Relaxed structures from a DFT study of these cases:
- a Ga vacancy with added 3 H near the interface of amorphous HfO2 on amorphous InGa3Zn2O8
- a Ga vacancy near the interface of amorphous HfO2 on amorphous InGa3Zn2O8

They can include metastable forms and reference structures, such as a clean host or a free molecule. Learned potentials proposed many of the starting structures, and made any amorphous part.

A periodic cell (Ga29H3Hf40In10O160Zn20), relaxed in r2SCAN:
262
Lattice="11 0 0 0 11 0 0 0 25.96" pbc="T T T"
O 6.273 8.387 0.007
Ga 0.86 4.843 0.182
O 0.623 1.328 0.379
Ga 1.801 9.353 0.546
O 4.507 5.734 0.731
O 4.269 10.982 0.661
O 0.504 8.067 0.827
O 10.263 5.83 0.947
O 3.435 8.448 0.906
Zn 4.76 1.882 0.976
In 9.733 2.429 1.086
O 7.687 9.957 1.319
Zn 7.273 0.847 1.705
O 1.82 5.502 1.673
O 7.169 5.851 1.703
Zn 7.067 7.96 1.777
In 9.78 9.805 1.816
O 1.04 10.362 1.938
Ga 1.399 1.285 2.127
O 6.212 2.609 2.131
Zn 5.697 4.563 2.067
Ga 4.487 9.762 2.087
O 3.152 2.019 2.176
Ga 0.498 6.769 2.263
O 9.015 7.773 2.325
O 0.583 3.024 2.387
O 9.334 0.853 2.467
O 8.893 3.714 2.548
Ga 8.887 5.6 2.516
In 3.458 6.754 2.452
Zn 2.616 3.832 2.693
O 5.217 8.066 2.852
O 5.76 0.047 2.977
O 1.704 7.844 3.152
O 4.229 4.886 3.368
O 3.338 10.151 3.482
Zn 7.545 2.857 3.609
O 10.581 5.794 3.557
Zn 4.047 0.999 3.697
Ga 1.497 9.65 3.729
Ga 0.151 4.063 3.886
O 10.3 9.63 3.973
O 1.168 0.749 4.064
O 8.168 6.031 4.28
In 10.081 0.79 4.497
In 9.051 7.937 4.473
Ga 6.741 10.631 4.455
O 1.887 4.257 4.564
Ga 5.433 7.865 4.703
O 7.09 8.866 4.683
O 8.016 0.951 4.932
O 3.457 6.881 4.873
O 10.22 2.968 5.037
O 6.595 3.533 5.088
Ga 3.459 5.031 5.156
O 3.68 1.955 5.264
Ga 7.202 5.167 5.534
O 1.608 9.304 5.592
O 5.885 6.416 5.702
O 5.868 0.209 5.971
In 1.899 1.23 6.014
Ga 2.738 8.002 6.123
Zn 5.061 2.879 6.165
O 4.561 8.667 6.336
O 9.722 7.885 6.436
O 10.812 0.318 6.546
Zn 0 9.303 6.678
Ga 7.452 1.076 6.758
Ga 10.431 3.395 6.808
O 4.08 4.511 6.828
Ga 4.737 10.353 7.106
O 1.051 2.655 7.301
O 10.508 5.142 7.328
O 7.919 5.162 7.261
Zn 5.638 7.208 7.396
O 3.032 10.996 7.385
O 6.307 2.287 7.561
O 9.086 2.295 7.576
Ga 9.099 6.592 7.587
O 2.013 7.421 7.712
O 8.324 10.725 7.769
Ga 9.937 0.607 8.207
O 7.396 7.617 8.22
Zn 0.899 5.861 8.326
O 5.78 10.366 8.609
In 7.67 3.57 8.663
O 0.381 9.828 8.65
Ga 4.199 4.641 8.761
Ga 7.45 9.396 8.823
O 4.547 6.636 8.875
Ga 2.2 10.309 8.888
Zn 1.778 2.616 9
O 3.772 2.844 9.126
Zn 5.429 1.516 9.161
O 10.195 7.018 9.157
Ga 2.853 7.375 9.435
O 6.003 4.589 9.561
O 2.374 5.445 9.564
O 3.48 9.157 9.561
O 1.957 0.743 9.949
H 9.704 6.639 9.937
O 9.907 0.985 10.039
O 7.146 1.999 10.077
In 6.343 6.613 10.147
Ga 10.756 8.745 10.062
O 8.943 9.305 10.135
O 8.823 4.005 10.491
O 6.455 8.801 10.469
O 1.366 7.851 10.597
H 8.848 4.986 10.661
Ga 4.876 9.876 10.66
O 4.806 0.696 10.763
O 1.208 3.056 10.774
O 8.31 6.487 10.897
Ga 8.327 0.97 11.029
Zn 0.513 0.522 11.158
In 3.288 2.005 11.212
Ga 1.826 4.795 11.357
Zn 7.122 3.391 11.553
O 3.536 4.051 11.657
O 0.071 5.252 11.734
Ga 7.933 8.98 11.67
O 5.141 6.673 11.842
O 0.11 9.638 11.841
H 8.289 6.522 11.87
In 10.293 3.23 12.02
O 7.663 10.722 12.232
O 4.633 9.388 12.403
O 8.323 2.109 12.532
Ga 4.701 5.083 12.53
Ga 1.184 8.051 12.495
O 10.964 1.34 12.826
O 2.196 6.384 12.844
O 2.819 0.917 12.922
O 6.212 4.138 12.977
O 7.717 7.926 13.109
Zn 5.754 8.014 13.179
O 1.35 3.688 13.449
O 10.665 7.445 13.436
Zn 10.399 10.441 13.456
Zn 3.522 10.222 13.627
O 9.714 4.216 13.831
Hf 0.298 5.511 13.819
Hf 7.426 0.877 14.117
Hf 1.583 1.902 14.137
O 2.155 8.678 14.051
O 4.303 5.273 14.377
Zn 9.037 7.525 14.54
O 5.741 2.054 14.725
Hf 3.196 6.962 14.705
O 8.928 10.697 14.71
O 4.981 7.957 14.942
O 0.531 10.795 15.039
Hf 5.726 4.046 15.057
O 6.14 10.635 15.273
O 8.486 2.163 15.36
O 1.682 5.725 15.364
O 3.069 2.452 15.515
O 3.319 10.604 15.526
O 7.311 5.103 15.603
O 10.078 5.989 15.615
O 0.45 2.148 15.821
Hf 9.133 4.146 15.802
Hf 9.945 0.858 16.115
Hf 4.606 1.01 16.126
O 7.989 8.013 16.064
Hf 1.59 9.485 16.148
Hf 6.17 8.891 16.428
O 2.743 7.729 16.601
O 0.013 8.138 16.701
O 5.403 3.954 17.043
O 10.953 4.131 17.035
Hf 0.675 6.221 17.057
Hf 1.842 3.003 17.163
O 5.497 7.196 17.544
O 10.104 10.4 17.508
O 5.955 1.215 17.625
O 8.432 4.272 17.721
Hf 9.142 8.511 17.727
Hf 6.836 5.617 17.815
O 9.523 1.839 17.896
O 3.5 1.885 17.906
O 4.938 9.728 17.933
O 7.487 9.691 17.926
O 2.133 10.155 17.887
O 2.179 4.847 18.009
Hf 3.696 8.089 18.439
O 1.048 1.835 18.606
O 8.244 6.858 18.637
Hf 5.277 2.844 18.815
Hf 10.057 3.657 18.89
O 10.753 5.778 18.896
O 1.663 7.536 18.984
Hf 6.401 10.942 19.227
Hf 10.057 0.429 19.269
Hf 2.664 0.522 19.33
O 6.071 4.77 19.437
O 10.134 8.453 19.537
O 3.843 6.462 19.672
O 6.916 2.1 19.805
Hf 1.777 5.639 19.911
O 4.625 0.941 20.004
O 3.246 9.432 20.092
O 8.35 10.818 20.133
O 0.766 10.802 20.186
O 0.715 3.931 20.337
O 8.849 4.541 20.254
O 4.173 3.447 20.434
Hf 9.463 6.512 20.43
O 9.841 2.101 20.47
Hf 0.967 8.784 20.508
O 6.129 9.746 20.938
O 2.355 1.616 21.152
Hf 4.737 5.325 21.182
Hf 7.625 3.258 21.282
O 0.402 6.806 21.262
O 8.044 7.686 21.303
Hf 0.55 2.312 21.527
O 2.654 5.6 21.741
Hf 8.093 9.628 21.81
Hf 4.359 9.047 21.864
O 10.253 9.477 21.931
Hf 4.207 2.012 22.001
O 6.637 4.899 21.985
O 5.289 7.182 22.018
O 2.275 8.444 22.152
O 6.226 2.142 22.503
O 9.14 5.721 22.466
O 4.218 10.964 22.522
O 8.702 2.812 22.942
O 4.234 3.974 22.901
Hf 7.236 6.673 22.938
O 0.472 3.483 23.132
Hf 1.622 6.764 23.071
O 0.415 0.938 23.228
O 7.194 8.703 23.49
O 8.654 10.765 23.492
Hf 10.648 10.155 23.737
Hf 9.649 4.384 23.871
O 3.164 1.716 24.026
O 0.312 8.204 23.962
O 4.269 8.921 24.014
Hf 7.101 2.198 24.4
O 3.091 6.356 24.404
O 0.306 5.791 24.514
O 5.785 5.959 24.462
Hf 3.914 10.86 24.555
O 6.06 0.31 24.691
Hf 1.261 2.174 24.662
O 8.465 6.576 24.73
Hf 4.132 4.476 24.785
O 1.911 10.292 24.948
O 8.02 3.93 25.056
Hf 7.484 9.953 25.148
Hf 4.624 7.451 25.349
O 5.417 3.001 25.4
Hf 10.179 7.356 25.391
O 10.665 3.493 25.524
O 2.322 3.817 25.476
O 9.589 9.414 25.505
Zn 7.19 5.482 25.803
O 8.204 1.278 25.884

A periodic cell (Ga29H3Hf40In10O160Zn20), relaxed in r2SCAN:
262
Lattice="11 0 0 0 11 0 0 0 25.96" pbc="T T T"
O 6.274 8.392 0.008
Ga 0.858 4.845 0.184
O 0.629 1.333 0.384
Ga 1.804 9.359 0.556
O 4.511 5.739 0.732
O 4.28 10.983 0.664
O 0.492 8.085 0.841
O 10.268 5.836 0.948
O 3.437 8.453 0.912
Zn 4.768 1.883 0.982
In 9.738 2.431 1.093
O 7.694 9.962 1.317
Zn 7.282 0.85 1.713
O 1.823 5.509 1.671
O 7.173 5.854 1.705
Zn 7.069 7.966 1.779
In 9.785 9.803 1.824
O 1.047 10.37 1.949
Ga 1.405 1.289 2.135
O 6.22 2.611 2.134
Zn 5.706 4.565 2.072
Ga 4.495 9.769 2.097
O 3.158 2.022 2.18
Ga 0.503 6.774 2.268
O 9.011 7.776 2.339
O 0.588 3.029 2.388
O 9.341 0.853 2.472
Ga 8.886 5.607 2.53
In 3.465 6.756 2.458
O 8.898 3.72 2.553
Zn 2.619 3.837 2.69
O 5.225 8.07 2.857
O 5.77 0.051 2.988
O 1.712 7.85 3.156
O 4.235 4.883 3.365
O 3.345 10.162 3.49
Zn 7.548 2.87 3.62
O 10.585 5.798 3.56
Zn 4.059 1.011 3.708
Ga 1.506 9.655 3.739
Ga 0.156 4.068 3.887
O 10.302 9.634 3.985
O 1.174 0.756 4.075
O 8.168 6.035 4.295
In 10.085 0.791 4.508
In 9.046 7.942 4.489
Ga 6.744 10.647 4.476
O 1.892 4.263 4.563
Ga 5.446 7.86 4.709
O 7.09 8.878 4.699
O 8.023 0.966 4.944
O 3.473 6.873 4.869
O 10.227 2.971 5.037
O 6.597 3.551 5.093
Ga 3.475 5.02 5.154
O 3.693 1.983 5.267
Ga 7.222 5.171 5.573
O 1.609 9.292 5.598
O 5.895 6.417 5.723
O 5.866 0.246 5.98
In 1.909 1.266 6.016
Ga 2.743 7.991 6.117
Zn 5.082 2.883 6.194
O 4.556 8.679 6.326
O 9.73 7.887 6.446
O 10.825 0.334 6.563
Zn 10.995 9.316 6.673
Ga 7.461 1.115 6.774
Ga 10.431 3.394 6.808
O 4.062 4.508 6.84
Ga 4.732 10.367 7.095
O 1.077 2.7 7.298
O 7.974 5.151 7.282
O 10.561 5.15 7.308
O 3.025 0.008 7.379
Zn 5.631 7.239 7.403
O 6.342 2.333 7.59
O 9.108 2.3 7.588
Ga 9.149 6.578 7.601
O 2.021 7.367 7.696
O 8.315 10.739 7.771
Ga 9.926 0.609 8.223
Zn 1.058 5.71 8.207
O 7.379 7.632 8.231
O 5.762 10.365 8.603
O 0.378 9.82 8.652
In 7.756 3.584 8.771
Ga 4.229 4.631 8.77
Ga 7.434 9.412 8.839
O 4.529 6.643 8.869
Ga 2.19 10.32 8.879
Zn 1.785 2.631 9.008
O 3.783 2.83 9.132
Zn 5.462 1.497 9.167
O 10.077 7.008 9.234
Ga 2.826 7.361 9.442
O 6.007 4.604 9.557
O 2.395 5.423 9.607
O 3.439 9.145 9.558
O 1.948 0.756 9.947
H 9.344 6.816 9.93
Ga 10.716 8.734 10.04
O 9.895 0.992 10.058
O 7.143 1.95 10.093
In 6.331 6.617 10.119
O 8.921 9.361 10.148
O 6.423 8.799 10.483
O 8.783 4.079 10.561
O 1.311 7.816 10.595
Ga 4.846 9.839 10.667
O 4.814 0.655 10.771
O 1.189 3.094 10.767
Ga 8.285 0.883 11.041
H 10.684 5.855 10.963
O 8.277 6.84 10.969
Zn 0.501 0.511 11.149
In 3.319 1.968 11.195
Ga 1.917 4.736 11.455
Zn 7.215 3.423 11.569
O 0.066 5.294 11.646
H 8.435 6.157 11.633
O 3.624 3.997 11.672
Ga 7.937 8.831 11.688
O 5.161 6.659 11.845
In 10.178 3.202 11.897
O 0.114 9.643 11.856
O 7.666 10.631 12.253
O 4.487 9.326 12.385
Ga 4.777 5.061 12.532
Ga 1.161 8.062 12.49
O 8.283 2.029 12.556
O 10.944 1.376 12.799
O 2.16 6.358 12.826
O 2.773 0.938 12.926
O 6.274 4.127 13.003
Zn 5.697 8.042 13.188
O 1.358 3.795 13.286
O 7.624 8.047 13.286
O 10.606 7.404 13.365
Zn 10.387 10.473 13.454
Zn 3.458 10.233 13.629
O 9.751 4.2 13.781
Hf 0.274 5.54 13.862
Hf 7.409 0.826 14.104
Hf 1.532 2 14.062
O 2.101 8.637 14.074
O 4.315 5.251 14.372
Zn 8.964 7.46 14.549
O 5.713 2.031 14.715
Hf 3.189 6.935 14.709
O 8.935 10.689 14.73
Hf 5.759 4.027 15.049
O 4.934 7.947 14.965
O 0.55 10.841 15.046
O 6.114 10.608 15.275
O 8.455 2.151 15.353
O 1.669 5.678 15.367
O 3.001 2.43 15.488
O 3.319 10.563 15.531
O 7.35 5.075 15.588
O 10.088 5.967 15.597
O 0.358 2.261 15.712
Hf 9.16 4.094 15.793
Hf 9.945 0.87 16.1
Hf 4.589 0.994 16.112
O 7.965 7.932 16.13
Hf 1.569 9.483 16.143
Hf 6.165 8.872 16.433
O 2.7 7.683 16.603
O 10.997 8.125 16.692
O 5.417 3.954 17.032
Hf 1.821 3.008 17.136
O 10.965 4.146 17.062
Hf 0.7 6.23 17.084
O 5.482 7.181 17.545
O 10.127 10.398 17.49
O 5.939 1.206 17.611
O 8.451 4.279 17.705
Hf 9.139 8.511 17.735
Hf 6.853 5.624 17.803
O 9.516 1.844 17.881
O 3.493 1.893 17.886
O 4.944 9.708 17.943
O 7.494 9.708 17.907
O 2.153 10.111 17.888
O 2.193 4.836 18.012
Hf 3.685 8.082 18.433
O 1.038 1.788 18.533
O 8.244 6.857 18.665
Hf 5.273 2.846 18.799
Hf 10.053 3.658 18.896
O 10.756 5.779 18.906
O 1.654 7.52 18.981
Hf 10.063 0.425 19.249
Hf 6.402 10.943 19.219
Hf 2.666 0.513 19.31
O 6.081 4.771 19.424
O 10.137 8.453 19.54
O 3.838 6.462 19.677
O 6.913 2.098 19.791
Hf 1.78 5.626 19.921
O 4.619 0.937 19.989
O 3.243 9.424 20.093
O 8.356 10.814 20.122
O 0.769 10.799 20.173
O 0.728 3.906 20.319
O 8.851 4.538 20.261
O 4.182 3.448 20.429
Hf 9.462 6.513 20.439
O 9.854 2.091 20.456
Hf 0.97 8.781 20.511
O 6.132 9.754 20.935
O 2.353 1.616 21.128
Hf 4.74 5.327 21.179
Hf 7.609 3.261 21.277
O 0.406 6.8 21.267
O 8.049 7.693 21.311
Hf 0.548 2.298 21.532
O 2.655 5.594 21.747
Hf 8.095 9.636 21.807
Hf 4.362 9.05 21.863
O 10.263 9.476 21.932
Hf 4.203 2.012 21.994
O 6.637 4.905 21.982
O 5.29 7.185 22.015
O 2.276 8.444 22.154
O 6.222 2.142 22.497
O 9.138 5.727 22.474
O 4.217 10.966 22.52
O 8.701 2.812 22.927
O 4.237 3.973 22.899
Hf 7.234 6.682 22.943
O 0.473 3.48 23.128
Hf 1.624 6.765 23.075
O 0.422 0.936 23.23
O 7.186 8.713 23.486
O 8.66 10.768 23.489
Hf 10.653 10.153 23.74
Hf 9.652 4.378 23.862
O 3.163 1.717 24.02
O 0.322 8.205 23.97
O 4.269 8.924 24.015
Hf 7.101 2.201 24.398
O 3.094 6.358 24.407
O 0.304 5.791 24.512
O 5.786 5.964 24.462
Hf 3.919 10.863 24.557
O 6.064 0.314 24.688
Hf 1.265 2.175 24.666
O 8.459 6.601 24.737
Hf 4.136 4.479 24.784
O 8.017 3.941 25.039
O 1.916 10.297 24.956
Hf 7.488 9.955 25.147
O 5.419 3.002 25.4
Hf 10.181 7.357 25.395
Hf 4.624 7.455 25.355
O 10.663 3.494 25.524
O 2.323 3.821 25.474
O 9.59 9.417 25.502
Zn 7.196 5.49 25.805
O 8.205 1.291 25.885

A periodic cell (Ga29H3Hf40In10O160Zn20), relaxed in r2SCAN:
262
Lattice="11 0 0 0 11 0 0 0 25.96" pbc="T T T"
O 6.275 8.388 0.006
Ga 0.858 4.841 0.189
O 0.628 1.334 0.382
Ga 1.803 9.357 0.551
O 4.508 5.736 0.733
O 4.275 10.986 0.661
O 0.503 8.071 0.831
O 10.266 5.83 0.947
O 3.438 8.452 0.908
Zn 4.766 1.885 0.986
In 9.734 2.435 1.094
O 7.689 9.962 1.316
Zn 7.279 0.853 1.713
O 1.824 5.507 1.674
O 7.171 5.856 1.704
Zn 7.069 7.966 1.782
In 9.783 9.809 1.818
O 1.044 10.369 1.939
Ga 1.402 1.292 2.132
O 6.213 2.619 2.142
Zn 5.701 4.573 2.08
Ga 4.491 9.769 2.092
O 3.155 2.027 2.18
Ga 0.5 6.772 2.267
O 9.017 7.776 2.327
O 0.584 3.032 2.386
O 9.333 0.857 2.467
Ga 8.886 5.605 2.527
In 3.459 6.761 2.46
O 8.889 3.719 2.552
Zn 2.625 3.84 2.702
O 5.219 8.071 2.855
O 5.764 0.054 2.982
O 1.705 7.851 3.155
O 4.233 4.9 3.379
O 3.339 10.158 3.483
Zn 7.544 2.872 3.626
O 10.582 5.796 3.557
Zn 4.047 1.005 3.705
Ga 1.496 9.656 3.735
Ga 0.159 4.069 3.891
O 10.307 9.639 3.967
O 1.172 0.758 4.066
O 8.164 6.043 4.285
In 10.083 0.797 4.499
In 9.051 7.947 4.478
Ga 6.742 10.647 4.466
O 1.895 4.263 4.566
Ga 5.438 7.871 4.709
O 7.09 8.88 4.682
O 8.018 0.972 4.933
O 3.457 6.896 4.885
O 10.235 2.97 5.042
O 6.614 3.554 5.115
Ga 3.458 5.048 5.17
O 3.683 1.959 5.273
Ga 7.223 5.19 5.567
O 1.615 9.321 5.599
O 5.881 6.42 5.712
O 5.874 0.236 5.98
In 1.9 1.23 6.021
Ga 2.745 8.019 6.139
Zn 5.064 2.894 6.167
O 4.569 8.689 6.336
O 9.725 7.908 6.427
O 10.801 0.325 6.543
Zn 0.002 9.315 6.686
Ga 7.459 1.113 6.763
Ga 10.453 3.413 6.812
O 4.071 4.513 6.841
Ga 4.739 10.375 7.107
O 1.046 2.627 7.325
O 7.941 5.204 7.296
O 10.552 5.155 7.303
O 3.035 0.014 7.401
Zn 5.656 7.241 7.399
O 6.311 2.319 7.574
O 9.094 2.332 7.59
Ga 9.163 6.62 7.63
O 2.035 7.449 7.733
O 8.319 10.768 7.787
Ga 9.942 0.636 8.212
O 7.393 7.667 8.212
Zn 0.85 5.951 8.398
O 5.772 10.404 8.617
In 7.678 3.605 8.678
O 0.388 9.866 8.661
Ga 4.19 4.65 8.77
Ga 7.442 9.429 8.838
O 4.549 6.644 8.868
Ga 2.203 10.331 8.904
Zn 1.765 2.657 9.027
O 3.766 2.848 9.149
Zn 5.461 1.505 9.165
O 10.23 7.019 9.151
Ga 2.866 7.386 9.454
O 5.994 4.593 9.586
O 2.381 5.46 9.621
O 3.475 9.176 9.582
O 1.967 0.767 9.984
Ga 10.726 8.674 9.976
O 9.918 1.03 10.05
O 7.194 1.988 10.064
In 6.324 6.629 10.144
O 8.94 9.355 10.133
H 8.904 6.876 10.207
O 6.432 8.814 10.48
O 8.749 4.117 10.581
O 1.358 7.846 10.609
Ga 4.876 9.881 10.682
O 4.872 0.705 10.806
O 1.132 3.131 10.768
H 8.72 5.076 10.816
Ga 8.32 0.873 11.019
O 8.272 6.751 10.951
Zn 0.497 0.462 11.149
H 10.659 5.976 11.051
In 3.324 1.978 11.204
Ga 1.891 4.774 11.432
Zn 7.085 3.314 11.557
O 3.583 4.003 11.695
O 0.027 5.32 11.658
Ga 7.965 8.805 11.662
O 5.123 6.676 11.847
O 0.097 9.625 11.858
In 10.226 3.17 11.993
O 7.691 10.636 12.234
O 4.529 9.369 12.399
O 8.32 2.05 12.514
Ga 4.75 5.073 12.531
Ga 1.164 8.077 12.493
O 10.969 1.329 12.819
O 2.144 6.349 12.833
O 2.804 0.946 12.938
O 6.241 4.118 12.984
Zn 5.704 8.054 13.187
O 1.307 3.773 13.292
O 7.625 8.062 13.266
O 10.627 7.426 13.407
Zn 10.392 10.426 13.468
Zn 3.473 10.236 13.644
O 9.739 4.204 13.8
Hf 0.266 5.551 13.874
Hf 7.42 0.804 14.097
Hf 1.552 1.986 14.077
O 2.124 8.643 14.068
O 4.314 5.256 14.375
Zn 8.945 7.446 14.525
O 5.731 2.026 14.704
Hf 3.19 6.937 14.711
O 8.936 10.673 14.733
Hf 5.749 4.021 15.046
O 4.937 7.949 14.963
O 0.549 10.818 15.055
O 8.471 2.139 15.335
O 6.13 10.608 15.271
O 1.668 5.678 15.371
O 3.023 2.451 15.488
O 3.324 10.575 15.543
O 7.34 5.066 15.587
O 10.078 5.963 15.609
O 0.386 2.231 15.732
Hf 9.15 4.09 15.801
Hf 9.951 0.858 16.101
Hf 4.601 1.002 16.111
O 7.964 7.929 16.12
Hf 1.575 9.473 16.151
Hf 6.166 8.866 16.434
O 2.71 7.681 16.604
O 0.004 8.12 16.698
O 5.411 3.935 17.028
Hf 1.827 3.003 17.143
O 10.962 4.134 17.059
Hf 0.696 6.221 17.088
O 5.482 7.173 17.542
O 10.122 10.389 17.494
O 5.943 1.198 17.612
O 8.443 4.268 17.709
Hf 9.14 8.5 17.729
Hf 6.849 5.616 17.804
O 9.519 1.837 17.878
O 3.494 1.882 17.884
O 4.948 9.698 17.95
O 7.495 9.697 17.908
O 2.151 10.105 17.895
O 2.19 4.833 18.015
Hf 3.687 8.075 18.439
O 1.042 1.788 18.545
O 8.241 6.849 18.66
Hf 5.273 2.837 18.803
Hf 10.053 3.65 18.898
O 10.752 5.77 18.906
O 1.653 7.513 18.982
Hf 6.4 10.932 19.221
Hf 10.06 0.418 19.251
Hf 2.665 0.508 19.315
O 6.074 4.764 19.421
O 10.134 8.444 19.538
O 3.837 6.455 19.678
O 6.913 2.092 19.793
Hf 1.778 5.621 19.925
O 4.619 0.933 19.989
O 3.243 9.418 20.096
O 8.354 10.808 20.123
O 0.767 10.793 20.174
O 0.725 3.902 20.321
O 8.848 4.531 20.258
O 4.179 3.442 20.43
Hf 9.459 6.507 20.439
O 9.851 2.086 20.456
Hf 0.967 8.775 20.512
O 6.131 9.748 20.938
O 2.352 1.611 21.131
Hf 4.738 5.32 21.183
Hf 7.611 3.253 21.279
O 0.404 6.793 21.266
O 8.045 7.687 21.308
Hf 0.546 2.293 21.533
O 2.653 5.589 21.749
Hf 8.095 9.629 21.809
Hf 4.359 9.044 21.866
O 10.261 9.471 21.93
Hf 4.201 2.008 21.998
O 6.636 4.899 21.98
O 5.288 7.179 22.016
O 2.273 8.438 22.155
O 6.22 2.137 22.497
O 9.136 5.721 22.469
O 4.215 10.962 22.519
O 8.699 2.809 22.931
O 4.237 3.97 22.901
Hf 7.233 6.675 22.943
O 0.47 3.478 23.126
Hf 1.622 6.76 23.078
O 0.42 0.933 23.229
O 7.19 8.706 23.488
O 8.66 10.762 23.49
Hf 10.653 10.149 23.74
Hf 9.649 4.379 23.866
O 3.161 1.714 24.018
O 0.316 8.2 23.966
O 4.269 8.921 24.015
Hf 7.098 2.198 24.399
O 3.094 6.356 24.406
O 0.303 5.787 24.513
O 5.785 5.96 24.462
Hf 3.915 10.86 24.557
O 6.062 0.308 24.685
Hf 1.262 2.175 24.665
O 8.462 6.586 24.733
Hf 4.135 4.476 24.787
O 8.015 3.935 25.043
O 1.912 10.292 24.95
Hf 7.486 9.954 25.148
O 5.416 2.998 25.4
Hf 10.179 7.353 25.396
Hf 4.624 7.452 25.356
O 10.662 3.492 25.523
O 2.322 3.818 25.473
O 9.591 9.414 25.504
Zn 7.193 5.485 25.806
O 8.2 1.286 25.884
